Relaxed structures: In0.1875Al0.8125As/Al0.6875Ga0.3125As on In0.1875Al0.8125As(001)

Each layer is strained to the substrate's lattice, and an alloy is one quasirandom cell.

A superlattice of the two layers (Al38As48Ga6In4), relaxed in r2SCAN:
96
Lattice="8.1232 0 0 0 8.1232 0 0 0 33.9534" pbc="T T T"
Al 4.062 0 0.713
Al 4.062 4.062 0.715
In 0 0 0.761
Al 0 4.062 0.753
As 2.055 4.062 2.145
As 6.068 4.062 2.145
As 2.155 0 2.231
As 5.968 0 2.23
Al 2.086 2.048 3.58
Al 6.038 2.048 3.58
Al 2.086 6.076 3.58
Al 6.038 6.076 3.58
As 0 2.031 4.857
As 0 6.092 4.857
As 4.062 2.042 5.069
As 4.062 6.082 5.069
In 0 0 6.477
Al 4.062 0 6.484
In 0 4.062 6.478
Al 4.062 4.062 6.479
As 2.129 0 7.998
As 5.994 0 7.998
As 2.141 4.062 7.977
As 5.982 4.062 7.977
Al 2.079 2.044 9.374
Al 6.044 2.044 9.374
Al 2.079 6.08 9.374
Al 6.044 6.08 9.374
As 0 2.126 10.686
As 0 5.997 10.686
As 4.062 2.03 10.842
As 4.062 6.094 10.842
In 0 0 12.202
Al 4.062 0 12.244
Al 0 4.062 12.192
Al 4.062 4.062 12.24
As 2.021 4.062 13.628
As 6.102 4.062 13.628
As 2.119 0 13.722
As 6.004 0 13.722
Al 2.038 2.05 15.066
Al 6.085 2.05 15.067
Al 2.038 6.073 15.067
Al 6.085 6.073 15.067
As 0 2.035 16.454
As 4.061 2.056 16.474
As 0 6.088 16.454
As 4.062 6.067 16.474
Al 0 0 17.85
Ga 4.061 0 17.851
Al 0 4.061 17.861
Al 4.061 4.061 17.892
As 2.027 0 19.259
As 6.096 0 19.258
As 2.022 4.061 19.271
As 6.101 4.061 19.27
Al 2.028 2.03 20.663
Al 6.095 2.03 20.663
Al 2.028 6.093 20.662
Al 6.095 6.093 20.661
As 0 2.028 22.064
As 4.062 2.027 22.056
As 4.063 6.096 22.054
As 8.122 6.096 22.061
Al 0.002 4.064 23.457
Ga 4.062 4.064 23.458
Al 0.001 8.122 23.462
Al 4.061 8.121 23.461
As 6.093 0 24.85
As 2.03 0.001 24.852
As 2.03 4.06 24.859
As 6.094 4.062 24.857
Al 2.03 2.025 26.254
Ga 6.092 2.026 26.257
Ga 2.031 6.097 26.255
Ga 6.092 6.098 26.256
As 4.059 2.024 27.649
As 0.003 2.029 27.658
As 0 6.095 27.661
As 4.062 6.098 27.652
Al 4.064 4.059 29.029
Al 8.122 4.06 29.049
Ga 4.063 0 29.061
Al 8.122 0.002 29.058
As 2.046 4.062 30.427
As 6.078 4.063 30.429
As 2.026 0 30.467
As 6.097 -0.001 30.469
Al 2.045 2.048 31.844
Al 6.078 2.048 31.845
Al 2.045 6.075 31.844
Al 6.078 6.075 31.846
As 0 2.131 33.203
As 0 5.993 33.204
As 4.062 2.032 33.264
As 4.061 6.091 33.264
